Relaxed structures from a DFT study of interstitial O in amorphous In-Ga oxide (In:Ga = 1:2)

They can include metastable forms and reference structures, such as a clean host or a free molecule. Learned potentials proposed many of the starting structures, and made any amorphous part.

A periodic cell (Ga48In24O109), relaxed in r2SCAN:
181
Lattice="13.0356 0 0 0 13.0356 0 0 0 13.0356" pbc="T T T"
Ga 10.885 0.647 0.148
O 3.868 2.758 0.119
O 1.269 6.477 0.121
O 6.445 4.617 0.322
O 4.384 10.887 0.317
O 6.251 8.732 0.438
O 11.403 2.372 0.489
Ga 0.047 3.169 0.508
O 8.862 8.265 0.645
O 3.938 5.63 0.685
Ga 10.01 9.808 0.73
In 2.811 1.058 0.939
O 3.372 8.461 0.851
Ga 4.782 4.043 1.033
In 2.439 10.393 1.223
In 5.729 12.208 1.274
O 7.161 2.297 1.424
Ga 7.924 4.058 1.36
O 0.54 9.397 1.429
In 10.34 6.878 1.631
O 10.939 12.664 1.682
O 1.005 3.988 1.841
Ga 1 5.869 1.827
O 1.525 12.486 1.753
O 8.951 10.696 1.937
O 9.113 5.274 2.085
O 10.963 8.82 2.079
In 7.41 9.237 2.09
In 4.199 7.084 2.165
O 4.351 0.328 2.27
O 12.29 6.189 2.311
O 7.596 12.973 2.479
Ga 9.348 12.359 2.641
O 4.734 3.748 2.83
O 6.1 10.783 2.8
In 12.778 12.807 2.81
Ga 12.53 9.22 2.946
O 2.281 1.788 2.965
O 12.495 1.809 3.049
O 5.948 6.162 2.992
O 2.354 6.342 2.985
Ga 7.644 1.789 3.171
O 2.966 10.635 3.246
Ga 0.947 3.009 3.438
O 7.527 3.778 3.411
O 9.509 1.531 3.59
O 4.935 8.412 3.595
In 2.785 12.671 3.572
O 12.502 10.927 3.71
Ga 4.603 10.139 3.779
O 7.818 8.32 3.893
Ga 8.822 5.135 3.976
Ga 11.121 2.544 4.116
Ga 5.905 4.628 4.103
O 10.038 6.69 4.068
In 3.913 2.432 4.217
O 12.602 3.903 4.434
In 12.102 6.123 4.395
Ga 6.252 7.368 4.442
O 12.922 8.111 4.37
In 6.841 12.061 4.416
O 9.298 12.123 4.494
O 6.646 1.082 4.611
Ga 2.703 5.62 4.656
O 2.232 3.789 4.768
O 10 3.948 4.823
O 0.971 12.81 4.81
Ga 9.345 8.187 4.924
O 7.341 5.808 5.141
O 3.518 0.641 5.249
O 4.341 6.111 5.227
O 5.077 11.067 5.281
Ga 0.32 11.156 5.343
O 5.318 3.421 5.428
O 10.473 9.55 5.442
Ga 9.415 0.709 5.489
O 11.168 1.335 5.635
O 1.18 6.139 5.594
O 7.575 10.535 5.672
O 1.527 9.857 5.777
Ga 1.014 8.013 5.932
Ga 9.33 10.907 6.084
O 5.981 8.126 6.217
Ga 1.936 0.72 6.31
In 0.507 4.202 6.334
O 8.504 2.107 6.37
O 11.683 5.613 6.361
In 6.412 2.059 6.534
O 0.667 2.023 6.645
Ga 9.649 3.498 6.616
Ga 6.032 9.988 6.603
O 8.991 7.507 6.679
O 2.881 8.047 6.701
Ga 4.488 7.125 6.921
O 12.312 11.216 6.865
Ga 7.426 6.211 7.045
O 9.318 12.544 6.981
Ga 10.282 6.256 7.247
Ga 2.722 9.873 7.227
Ga 12.037 1.538 7.265
O 12.67 8.177 7.313
Ga 11.459 9.599 7.3
O 2.085 12.096 7.276
O 6.194 0.151 7.401
O 8.847 4.967 7.375
O 5.673 5.735 7.497
O 3.247 1.5 7.572
O 11.133 3.135 7.69
O 4.452 10.488 7.69
In 4.183 12.661 7.705
O 9.715 9.964 7.857
O 0.654 4.457 8.323
O 7.04 10.194 8.267
O 6.274 3.092 8.445
Ga 8.367 8.891 8.55
In 7.94 12.581 8.514
O 3.301 4.374 8.565
In 0.459 11.514 8.648
O 12.181 0.556 8.822
Ga 5.133 4.524 8.773
O 7.515 7.198 8.77
O 4.682 7.939 8.8
Ga 2.918 2.572 8.941
O 1.854 9.679 8.884
O 10.704 6.215 9.023
O 8.672 1.488 9.202
In 11.847 4.397 9.325
O 12.065 9.962 9.284
O 2.05 7.096 9.407
In 0.191 8.073 9.397
Ga 1.814 5.273 9.552
Ga 7.583 2.834 9.747
In 5.495 10.598 9.724
O 4.238 12.359 9.797
Ga 3.213 8.447 9.866
Ga 5.945 7.299 10.049
In 10.465 0.943 10.094
O 1.495 2.632 10.13
O 9.48 12.045 10.138
O 9.199 8.599 10.244
O 1.419 12.397 10.205
O 13.027 5.873 10.291
In 9.067 6.419 10.26
O 6.827 12.226 10.27
O 4.084 2.41 10.389
O 8.129 4.463 10.419
O 5.497 5.435 10.356
O 11.002 2.99 10.635
In 10.435 10.244 10.599
In 0.501 1.028 10.907
O 6.286 9.021 10.855
O 3.757 10.001 10.887
In 5.18 0.728 11.113
Ga 2.792 11.638 11.23
O 6.738 2.234 11.304
O 2.526 4.864 11.274
O 3.997 7.564 11.45
O 7.38 6.829 11.521
O 13.025 8.211 11.505
O 11.793 0.238 11.636
Ga 2.797 3.055 11.634
Ga 6.809 5.02 11.622
Ga 8.115 12.102 11.641
O 10.061 5.671 12.037
Ga 12.791 6.34 12.051
O 3.391 0.129 12.171
Ga 7.646 8.651 12.168
O 8.588 10.405 12.212
Ga 10.615 3.748 12.321
O 9.177 0.545 12.401
Ga 2.973 6.333 12.352
O 1.536 10.712 12.359
O 11.327 10.242 12.526
O 12.345 4.538 12.599
O 10.948 6.732 12.556
Ga 4.597 9.133 12.599
O 1.288 2.071 12.695
Ga 0.072 9.63 12.667
O 6.667 13.032 12.679
Ga 7.751 1.733 12.801
O 8.909 3.335 12.926

A periodic cell (Ga48In24O109), relaxed in HSE06:
181
Lattice="13.0356 0 0 0 13.0356 0 0 0 13.0356" pbc="T T T"
O 3.844 2.777 0.131
O 1.254 6.462 0.13
Ga 10.885 0.652 0.152
O 6.442 4.598 0.307
O 4.323 10.903 0.332
O 6.243 8.809 0.393
O 11.405 2.373 0.488
Ga 0.046 3.163 0.487
O 8.846 8.267 0.643
O 3.938 5.646 0.7
Ga 10.011 9.792 0.714
In 2.812 1.065 0.94
O 3.364 8.496 0.949
Ga 4.774 4.054 1.034
Ga 7.928 4.044 1.345
In 2.404 10.416 1.266
In 5.701 12.198 1.259
O 7.187 2.281 1.423
O 0.52 9.412 1.44
In 10.326 6.877 1.642
O 10.946 12.679 1.691
O 0.965 3.98 1.843
Ga 0.971 5.854 1.831
O 1.517 12.506 1.767
O 8.958 10.695 1.91
O 9.095 5.279 2.074
O 10.959 8.812 2.071
In 7.416 9.248 2.061
O 4.342 0.323 2.25
In 4.147 7.073 2.213
O 12.272 6.19 2.322
O 7.601 12.957 2.479
Ga 9.353 12.347 2.636
O 4.741 3.736 2.825
O 6.096 10.773 2.769
In 12.778 12.804 2.825
O 2.279 1.81 2.955
O 5.908 6.163 3.002
O 2.32 6.313 2.997
Ga 12.512 9.224 2.956
O 12.488 1.792 3.084
Ga 7.655 1.773 3.171
O 2.973 10.679 3.266
Ga 0.922 3.005 3.439
O 7.53 3.772 3.395
O 9.509 1.533 3.602
O 4.909 8.41 3.615
In 2.791 12.708 3.573
O 12.522 10.928 3.722
Ga 4.604 10.144 3.766
O 7.815 8.316 3.855
Ga 8.821 5.128 3.964
Ga 11.113 2.536 4.133
Ga 5.918 4.615 4.084
O 10.03 6.688 4.052
In 3.871 2.484 4.232
O 12.588 3.908 4.438
In 12.091 6.133 4.394
Ga 6.255 7.378 4.423
O 12.92 8.111 4.372
In 6.86 12.038 4.388
O 9.317 12.12 4.486
O 6.729 1.047 4.645
Ga 2.669 5.619 4.679
O 2.204 3.794 4.77
O 9.99 3.945 4.821
O 0.985 12.809 4.814
Ga 9.336 8.186 4.907
O 7.336 5.81 5.116
O 3.503 0.689 5.238
O 4.305 6.094 5.243
O 5.107 11.067 5.258
O 5.34 3.401 5.407
O 10.464 9.543 5.431
Ga 0.347 11.158 5.352
Ga 9.387 0.71 5.484
O 1.154 6.14 5.61
O 7.585 10.515 5.638
O 11.139 1.344 5.658
O 1.535 9.852 5.802
Ga 0.999 8.014 5.944
Ga 9.326 10.902 6.072
O 5.973 8.126 6.198
Ga 1.938 0.733 6.317
In 0.459 4.21 6.343
O 11.675 5.631 6.349
O 8.503 2.108 6.396
In 6.416 2.057 6.536
O 0.659 2.03 6.631
Ga 9.653 3.491 6.614
O 8.994 7.492 6.649
Ga 6.041 9.99 6.582
O 2.871 8.03 6.71
Ga 4.486 7.121 6.899
O 12.337 11.21 6.87
Ga 7.435 6.209 7.016
O 9.268 12.537 6.965
Ga 10.268 6.242 7.24
Ga 2.74 9.84 7.242
Ga 12.039 1.547 7.266
O 8.839 4.961 7.347
O 12.676 8.189 7.333
Ga 11.468 9.609 7.301
O 2.084 12.12 7.288
O 6.169 0.187 7.448
O 5.686 5.755 7.499
O 3.244 1.496 7.59
O 11.152 3.158 7.676
O 4.453 10.501 7.674
In 4.171 12.665 7.745
O 9.724 9.963 7.831
O 7.038 10.183 8.236
O 0.661 4.445 8.329
O 6.281 3.113 8.45
Ga 8.379 8.909 8.55
In 7.937 12.623 8.519
O 3.318 4.377 8.59
In 0.486 11.502 8.647
O 7.553 7.198 8.743
O 12.18 0.568 8.819
Ga 5.148 4.547 8.776
O 4.674 7.935 8.799
O 1.873 9.677 8.897
Ga 2.939 2.579 8.952
O 10.685 6.169 9.01
O 8.684 1.497 9.225
In 11.855 4.396 9.33
O 12.079 9.975 9.287
O 2.053 7.101 9.426
In 0.217 8.099 9.406
Ga 1.813 5.281 9.55
In 5.516 10.59 9.712
Ga 7.58 2.839 9.758
O 4.262 12.347 9.816
Ga 3.235 8.433 9.899
Ga 6.01 7.312 9.963
In 10.482 0.947 10.088
O 1.514 2.6 10.136
O 9.503 12.053 10.143
O 9.256 8.593 10.2
O 1.42 12.362 10.229
O 5.511 5.488 10.347
O 13.023 5.882 10.28
In 9.087 6.422 10.263
O 6.851 12.201 10.259
O 4.095 2.401 10.404
O 8.108 4.473 10.427
O 10.989 3 10.62
In 10.448 10.25 10.593
O 6.357 8.999 10.761
In 0.526 1.002 10.912
O 3.8 10.004 10.897
In 5.184 0.717 11.119
O 6.751 2.186 11.297
O 2.518 4.852 11.272
Ga 2.808 11.622 11.263
O 7.426 6.843 11.521
O 3.924 7.599 11.516
O 13.023 8.207 11.507
O 11.799 0.273 11.637
Ga 2.796 3.042 11.631
Ga 6.809 5.068 11.626
Ga 8.129 12.093 11.634
O 10.094 5.672 12.021
Ga 12.788 6.335 12.041
Ga 7.632 8.667 12.148
O 3.393 0.139 12.172
O 8.602 10.389 12.183
Ga 10.617 3.741 12.31
O 9.175 0.522 12.425
Ga 2.952 6.304 12.362
O 1.549 10.689 12.378
O 11.33 10.23 12.517
O 12.352 4.523 12.571
O 10.948 6.689 12.585
O 1.288 2.059 12.692
Ga 4.531 9.139 12.657
Ga 0.074 9.621 12.671
O 6.66 12.999 12.676
Ga 7.757 1.716 12.8
O 8.916 3.323 12.92

A periodic cell (Ga48In24O109, charge -1, net moment 1 μB), relaxed in r2SCAN:
181
Lattice="13.0356 0 0 0 13.0356 0 0 0 13.0356" pbc="T T T"
Ga 10.897 0.443 0.083
O 3.831 2.77 0.129
O 1.171 6.407 0.155
O 6.482 4.618 0.268
O 11.391 2.178 0.413
O 6.198 8.612 0.395
O 4.376 10.819 0.364
Ga 12.996 3.115 0.55
O 3.945 5.645 0.674
O 8.84 8.271 0.704
Ga 9.992 9.793 0.805
In 2.79 1.062 0.943
O 3.322 8.427 0.9
Ga 4.802 4.06 0.984
In 2.414 10.388 1.226
Ga 7.966 4.061 1.312
In 5.687 12.182 1.275
O 7.246 2.308 1.409
O 0.535 9.365 1.414
In 10.377 6.85 1.519
O 10.945 12.581 1.69
O 0.953 3.954 1.849
O 1.526 12.479 1.755
Ga 0.958 5.833 1.876
In 7.386 9.202 2.038
O 9.125 5.265 2.064
O 10.959 8.786 2.119
O 8.963 10.658 2.06
In 4.19 7.063 2.193
O 4.363 0.352 2.294
O 12.259 6.151 2.353
O 7.587 12.974 2.483
Ga 9.358 12.351 2.668
O 4.767 3.743 2.788
O 6.1 10.742 2.774
In 12.776 12.807 2.813
Ga 12.531 9.209 2.938
O 2.255 1.785 2.953
O 12.476 1.811 3.045
O 5.953 6.161 3.024
O 2.35 6.285 3.001
Ga 7.707 1.798 3.16
O 2.982 10.644 3.242
O 7.545 3.773 3.412
O 9.543 1.559 3.539
Ga 0.917 2.998 3.458
In 2.793 12.672 3.58
O 4.892 8.378 3.652
O 12.551 10.916 3.7
Ga 4.609 10.121 3.78
O 7.804 8.335 3.878
Ga 8.832 5.157 3.969
Ga 11.1 2.539 4.132
Ga 5.931 4.607 4.095
O 10.025 6.705 4.057
In 3.876 2.462 4.175
O 12.96 8.091 4.341
In 12.055 6.133 4.437
In 6.912 11.993 4.378
O 12.579 3.899 4.458
Ga 6.284 7.374 4.457
O 9.314 12.165 4.517
Ga 2.673 5.594 4.691
O 7.062 1.005 4.787
O 2.213 3.763 4.77
O 10.005 3.978 4.831
O 0.977 12.832 4.792
Ga 9.354 8.229 4.888
O 3.526 0.674 5.238
O 7.361 5.796 5.176
O 4.327 6.017 5.275
O 5.13 11.08 5.251
Ga 0.36 11.165 5.335
O 5.365 3.334 5.365
O 10.489 9.592 5.421
Ga 9.244 0.807 5.51
O 11.076 1.329 5.627
O 1.151 6.119 5.614
O 1.589 9.884 5.745
O 7.617 10.506 5.69
Ga 1.045 8.028 5.893
Ga 9.364 10.959 6.084
O 5.966 8.138 6.213
Ga 1.94 0.765 6.305
In 0.425 4.2 6.372
O 11.64 5.602 6.426
O 8.551 2.281 6.509
O 0.619 2.014 6.617
In 6.46 2.084 6.58
O 9.03 7.558 6.626
O 2.899 8.033 6.624
Ga 6.061 9.996 6.605
Ga 9.742 3.656 6.668
O 12.346 11.229 6.841
Ga 4.495 7.097 6.895
O 9.229 12.597 6.99
Ga 7.542 6.274 7.079
Ga 11.996 1.461 7.215
O 12.706 8.225 7.217
Ga 2.774 9.838 7.202
Ga 11.483 9.624 7.266
O 2.092 12.152 7.257
Ga 10.381 6.46 7.385
O 6.155 0.202 7.468
O 9.015 5.114 7.52
O 3.24 1.556 7.567
O 5.758 5.782 7.557
O 11.207 3.117 7.715
O 4.487 10.506 7.662
In 4.153 12.69 7.728
O 9.751 10.009 7.856
O 0.69 4.437 8.348
O 7.056 10.249 8.303
O 6.242 3.087 8.485
In 7.863 12.495 8.534
O 3.355 4.416 8.633
Ga 8.438 8.967 8.634
In 0.516 11.505 8.644
O 12.147 0.416 8.719
O 7.555 7.335 8.714
Ga 5.183 4.571 8.825
O 4.563 7.926 8.763
O 1.935 9.739 8.852
Ga 2.928 2.601 8.964
O 10.908 7.066 9.019
O 8.672 1.394 9.265
O 1.899 7.109 9.309
In 12.968 7.883 9.344
O 12.117 9.97 9.258
In 11.963 4.122 9.456
Ga 1.814 5.295 9.575
In 5.449 10.555 9.74
Ga 7.556 2.728 9.753
Ga 6 7.336 9.78
O 4.188 12.348 9.802
Ga 3.076 8.447 9.863
In 10.473 0.706 10.026
O 1.489 2.619 10.136
O 9.381 11.927 10.15
O 1.385 12.47 10.226
O 8.058 4.428 10.255
O 6.754 12.182 10.322
O 4.069 2.397 10.425
O 5.635 5.569 10.373
O 12.967 5.74 10.369
O 9.157 8.797 10.397
O 10.216 4.668 10.628
In 10.578 10.309 10.621
O 11.549 2.445 10.71
In 9.737 6.725 10.756
O 6.276 8.88 10.811
In 0.34 1.071 10.922
O 3.757 10.005 10.907
In 5.149 0.698 11.132
Ga 2.747 11.65 11.217
O 6.723 2.166 11.306
O 2.514 4.86 11.287
O 3.763 7.591 11.453
O 0.034 8.178 11.45
Ga 2.745 3.037 11.642
Ga 6.988 5.15 11.615
O 11.763 12.906 11.602
O 7.846 6.772 11.655
Ga 8.043 12.052 11.689
Ga 10.644 3.511 12.145
Ga 12.664 6.327 12.108
O 3.413 0.078 12.227
Ga 7.649 8.634 12.15
O 1.52 10.686 12.349
O 9.159 0.486 12.388
Ga 2.871 6.327 12.401
O 8.424 10.425 12.413
O 10.92 6.842 12.514
Ga 4.524 9.066 12.606
Ga 0.072 9.566 12.646
O 11.306 10.178 12.575
O 6.633 0.004 12.718
O 1.239 2.06 12.704
O 12.168 4.486 12.69
Ga 7.76 1.7 12.784
O 8.92 3.358 12.806

A periodic cell (Ga48In24O109, charge -1, net moment 1 μB), relaxed in HSE06:
181
Lattice="13.0356 0 0 0 13.0356 0 0 0 13.0356" pbc="T T T"
Ga 10.899 0.447 0.09
O 3.816 2.782 0.134
O 6.493 4.601 0.248
O 1.175 6.388 0.157
O 11.409 2.173 0.414
O 6.199 8.669 0.363
O 4.333 10.827 0.378
Ga 13.005 3.114 0.525
O 3.958 5.655 0.677
O 8.832 8.267 0.702
Ga 9.993 9.777 0.785
In 2.786 1.067 0.939
Ga 4.806 4.063 0.978
O 3.325 8.444 0.952
Ga 7.975 4.046 1.3
In 2.393 10.394 1.254
In 5.656 12.174 1.265
O 7.259 2.295 1.415
O 0.524 9.374 1.421
In 10.372 6.848 1.523
O 10.949 12.597 1.703
O 1.515 12.494 1.766
O 0.918 3.945 1.852
Ga 0.944 5.818 1.875
In 7.39 9.21 2.022
O 8.964 10.656 2.027
O 9.117 5.267 2.053
O 10.96 8.782 2.106
In 4.155 7.053 2.22
O 4.346 0.344 2.272
O 12.256 6.16 2.357
O 7.601 12.969 2.495
Ga 9.363 12.33 2.668
O 4.784 3.725 2.777
O 6.105 10.746 2.752
In 12.774 12.804 2.827
O 2.256 1.803 2.937
Ga 12.52 9.213 2.945
O 5.917 6.156 3.036
O 2.333 6.262 3.004
O 12.473 1.792 3.098
Ga 7.722 1.787 3.165
O 2.994 10.678 3.249
O 7.557 3.768 3.4
Ga 0.901 2.994 3.462
O 9.545 1.566 3.571
O 4.894 8.386 3.638
In 2.789 12.699 3.575
O 12.563 10.917 3.71
Ga 4.617 10.13 3.763
O 7.803 8.328 3.852
Ga 8.839 5.153 3.96
O 10.027 6.703 4.035
Ga 5.949 4.59 4.074
In 3.854 2.493 4.174
Ga 11.097 2.537 4.164
O 12.957 8.093 4.344
In 12.05 6.144 4.433
Ga 6.282 7.379 4.443
In 6.923 11.989 4.364
O 12.571 3.907 4.466
O 9.328 12.158 4.514
Ga 2.65 5.592 4.704
O 7.089 0.989 4.799
O 2.2 3.765 4.759
O 9.995 3.98 4.846
O 0.985 12.829 4.799
Ga 9.352 8.223 4.871
O 3.505 0.712 5.221
O 7.36 5.798 5.157
O 5.149 11.085 5.229
O 5.379 3.321 5.345
O 4.295 6.017 5.29
Ga 0.374 11.168 5.345
O 10.48 9.587 5.416
Ga 9.228 0.803 5.51
O 1.135 6.121 5.62
O 11.054 1.347 5.667
O 7.615 10.497 5.664
O 1.59 9.882 5.763
Ga 1.032 8.03 5.906
Ga 9.352 10.95 6.076
O 5.949 8.148 6.193
Ga 1.94 0.776 6.31
In 0.389 4.218 6.384
O 11.64 5.626 6.412
O 8.537 2.276 6.525
O 0.616 2.027 6.616
In 6.455 2.083 6.579
O 9.041 7.534 6.592
O 2.884 8.025 6.635
Ga 6.061 10.004 6.589
Ga 9.724 3.646 6.675
Ga 4.489 7.101 6.879
O 12.366 11.221 6.854
O 9.187 12.583 6.978
Ga 7.549 6.277 7.055
Ga 12.001 1.486 7.232
O 12.704 8.234 7.234
Ga 2.784 9.82 7.21
Ga 11.483 9.63 7.266
O 2.09 12.171 7.27
Ga 10.372 6.453 7.381
O 6.134 0.229 7.498
O 9.007 5.113 7.513
O 3.243 1.55 7.576
O 5.764 5.802 7.554
O 4.487 10.517 7.648
O 11.205 3.145 7.721
O 9.747 9.996 7.836
In 4.142 12.692 7.76
O 7.051 10.265 8.285
O 0.676 4.438 8.355
O 6.254 3.104 8.486
In 7.854 12.517 8.538
O 3.366 4.412 8.648
Ga 8.428 8.993 8.646
O 12.145 0.435 8.729
O 7.563 7.357 8.672
In 0.535 11.485 8.651
Ga 5.194 4.586 8.816
O 4.549 7.923 8.762
O 1.954 9.743 8.861
Ga 2.95 2.601 8.969
O 10.921 7.02 9.023
O 8.68 1.39 9.278
O 1.884 7.111 9.335
O 12.117 9.969 9.266
In 12.957 7.875 9.354
In 11.943 4.138 9.467
Ga 1.806 5.293 9.574
Ga 6.014 7.343 9.732
In 5.457 10.552 9.736
Ga 7.551 2.717 9.761
O 4.203 12.338 9.816
Ga 3.078 8.441 9.876
In 10.479 0.707 10.028
O 1.506 2.598 10.13
O 9.398 11.931 10.149
O 1.376 12.445 10.244
O 8.078 4.399 10.29
O 6.769 12.167 10.32
O 4.076 2.377 10.433
O 5.658 5.591 10.355
O 12.963 5.729 10.378
O 9.193 8.793 10.371
O 10.181 4.67 10.646
In 10.582 10.315 10.621
O 11.542 2.458 10.704
In 9.762 6.738 10.771
O 6.319 8.877 10.752
In 0.343 1.067 10.901
O 3.781 10.005 10.914
In 5.152 0.683 11.139
Ga 2.751 11.64 11.239
O 6.734 2.12 11.305
O 2.515 4.848 11.281
O 3.729 7.61 11.486
O 0.022 8.172 11.456
Ga 2.749 3.025 11.635
Ga 6.994 5.177 11.606
O 7.869 6.783 11.646
O 11.765 12.935 11.603
Ga 8.053 12.042 11.686
Ga 10.645 3.501 12.149
Ga 12.667 6.321 12.112
Ga 7.641 8.64 12.133
O 3.417 0.08 12.23
O 9.156 0.462 12.41
Ga 2.873 6.301 12.399
O 8.451 10.408 12.38
O 1.531 10.667 12.364
O 10.926 6.835 12.527
Ga 4.488 9.076 12.638
Ga 0.074 9.56 12.649
O 11.312 10.176 12.566
O 1.243 2.058 12.687
O 12.162 4.481 12.684
O 6.631 13.008 12.724
Ga 7.763 1.678 12.793
O 8.936 3.32 12.825

A periodic cell (Ga48In24O109, charge -2), relaxed in r2SCAN:
181
Lattice="13.0356 0 0 0 13.0356 0 0 0 13.0356" pbc="T T T"
Ga 10.916 0.441 0.077
O 3.83 2.78 0.144
O 1.166 6.422 0.161
O 6.467 4.614 0.253
O 11.409 2.175 0.395
O 6.211 8.641 0.377
O 4.369 10.832 0.372
Ga 13.007 3.103 0.566
O 3.944 5.659 0.68
O 8.842 8.269 0.707
Ga 9.992 9.793 0.803
In 2.804 1.065 0.95
O 3.339 8.45 0.938
Ga 4.804 4.071 0.992
Ga 8 4.069 1.223
In 2.412 10.396 1.234
In 5.695 12.181 1.281
O 7.293 2.322 1.395
O 0.533 9.375 1.419
In 10.379 6.84 1.481
O 10.953 12.583 1.692
O 1.533 12.481 1.76
O 0.968 3.948 1.861
Ga 0.952 5.825 1.87
In 7.392 9.197 2.03
O 8.96 10.671 2.05
O 9.116 5.259 2.051
O 10.956 8.776 2.117
In 4.173 7.06 2.215
O 4.371 0.35 2.304
O 12.252 6.145 2.349
O 7.582 12.987 2.493
Ga 9.361 12.365 2.668
O 4.768 3.737 2.792
O 6.11 10.738 2.773
In 12.779 12.806 2.814
Ga 12.523 9.207 2.938
O 2.26 1.778 2.965
O 12.485 1.811 3.044
O 5.939 6.157 3.034
O 2.336 6.279 3.012
Ga 7.724 1.818 3.156
O 2.987 10.647 3.251
O 7.545 3.761 3.438
O 9.557 1.549 3.513
Ga 0.922 2.998 3.47
In 2.797 12.672 3.59
O 4.889 8.377 3.664
O 12.537 10.915 3.699
Ga 4.618 10.123 3.777
O 7.799 8.33 3.874
Ga 8.828 5.141 3.96
Ga 11.099 2.53 4.128
Ga 5.94 4.596 4.094
O 10.014 6.692 4.053
In 3.872 2.466 4.189
O 12.957 8.093 4.341
In 12.048 6.138 4.431
In 6.923 11.997 4.38
O 12.574 3.899 4.454
Ga 6.282 7.37 4.465
O 9.316 12.158 4.516
Ga 2.661 5.592 4.708
O 7.115 1.009 4.807
O 2.212 3.76 4.775
O 10.005 3.966 4.829
O 0.973 12.824 4.79
Ga 9.347 8.216 4.889
O 7.355 5.793 5.179
O 5.139 11.092 5.241
O 3.526 0.673 5.251
O 4.312 6.02 5.293
Ga 0.342 11.162 5.335
O 5.369 3.326 5.365
O 10.482 9.579 5.424
Ga 9.227 0.802 5.513
O 11.068 1.307 5.612
O 1.136 6.118 5.621
O 1.577 9.888 5.742
O 7.619 10.498 5.684
Ga 1.043 8.029 5.9
Ga 9.363 10.948 6.092
O 5.958 8.145 6.213
Ga 1.935 0.763 6.313
In 0.381 4.195 6.382
O 11.629 5.611 6.417
O 8.572 2.284 6.533
O 0.609 2.005 6.591
In 6.474 2.097 6.596
O 9.019 7.546 6.623
O 2.897 8.052 6.611
Ga 6.063 10.002 6.606
Ga 9.766 3.659 6.676
O 12.332 11.216 6.841
Ga 4.488 7.108 6.903
O 9.224 12.59 6.99
Ga 7.54 6.263 7.088
Ga 11.992 1.442 7.199
O 12.709 8.219 7.226
Ga 2.768 9.859 7.196
Ga 11.48 9.611 7.293
O 2.086 12.152 7.258
O 6.165 0.193 7.45
Ga 10.377 6.461 7.395
O 9.018 5.109 7.521
O 3.22 1.562 7.578
O 5.756 5.793 7.571
O 4.484 10.531 7.645
O 11.27 3.132 7.672
In 4.157 12.709 7.722
O 9.742 9.993 7.861
O 0.745 4.439 8.337
O 7.055 10.246 8.299
O 6.189 3.045 8.486
In 7.869 12.526 8.549
O 3.379 4.428 8.64
O 12.136 0.384 8.69
O 7.543 7.331 8.717
O 4.558 7.991 8.749
Ga 8.43 8.96 8.656
In 0.5 11.508 8.65
Ga 5.216 4.584 8.866
O 1.938 9.774 8.85
Ga 2.941 2.624 8.971
O 10.886 7.084 9.021
O 8.674 1.417 9.293
O 1.926 7.141 9.257
O 12.107 9.958 9.265
In 12.958 7.85 9.357
In 12.055 4.1 9.47
Ga 1.86 5.331 9.569
In 5.449 10.564 9.726
Ga 7.555 2.785 9.771
Ga 5.975 7.362 9.767
O 4.2 12.369 9.792
Ga 3.064 8.482 9.862
In 10.484 0.694 10.031
O 1.496 2.623 10.145
O 9.392 11.913 10.143
O 7.846 4.483 10.229
O 1.391 12.474 10.224
O 6.764 12.172 10.325
O 4.072 2.403 10.44
O 5.453 5.673 10.405
O 0.028 5.769 10.36
O 9.139 8.743 10.411
O 10.413 4.646 10.584
In 10.553 10.259 10.633
O 11.617 2.389 10.694
In 9.657 6.555 10.709
O 6.27 8.896 10.805
In 0.355 1.065 10.948
O 3.765 10.037 10.904
In 5.162 0.697 11.13
Ga 2.751 11.661 11.218
O 6.734 2.116 11.308
O 2.535 4.867 11.293
O 3.696 7.649 11.479
O 0.035 8.183 11.456
Ga 2.75 3.045 11.648
Ga 6.862 5.176 11.566
O 11.78 12.877 11.608
O 7.808 6.764 11.673
Ga 8.056 12.043 11.69
Ga 10.688 3.539 12.079
Ga 12.654 6.314 12.091
Ga 7.672 8.622 12.12
O 3.423 0.084 12.229
O 9.178 0.467 12.389
Ga 2.863 6.332 12.404
O 8.466 10.413 12.393
O 1.524 10.693 12.353
O 10.898 6.812 12.481
Ga 4.523 9.082 12.618
Ga 0.076 9.569 12.646
O 11.312 10.174 12.581
O 1.257 2.052 12.72
O 12.219 4.481 12.703
O 6.657 13.013 12.73
Ga 7.791 1.693 12.767
O 8.967 3.341 12.769
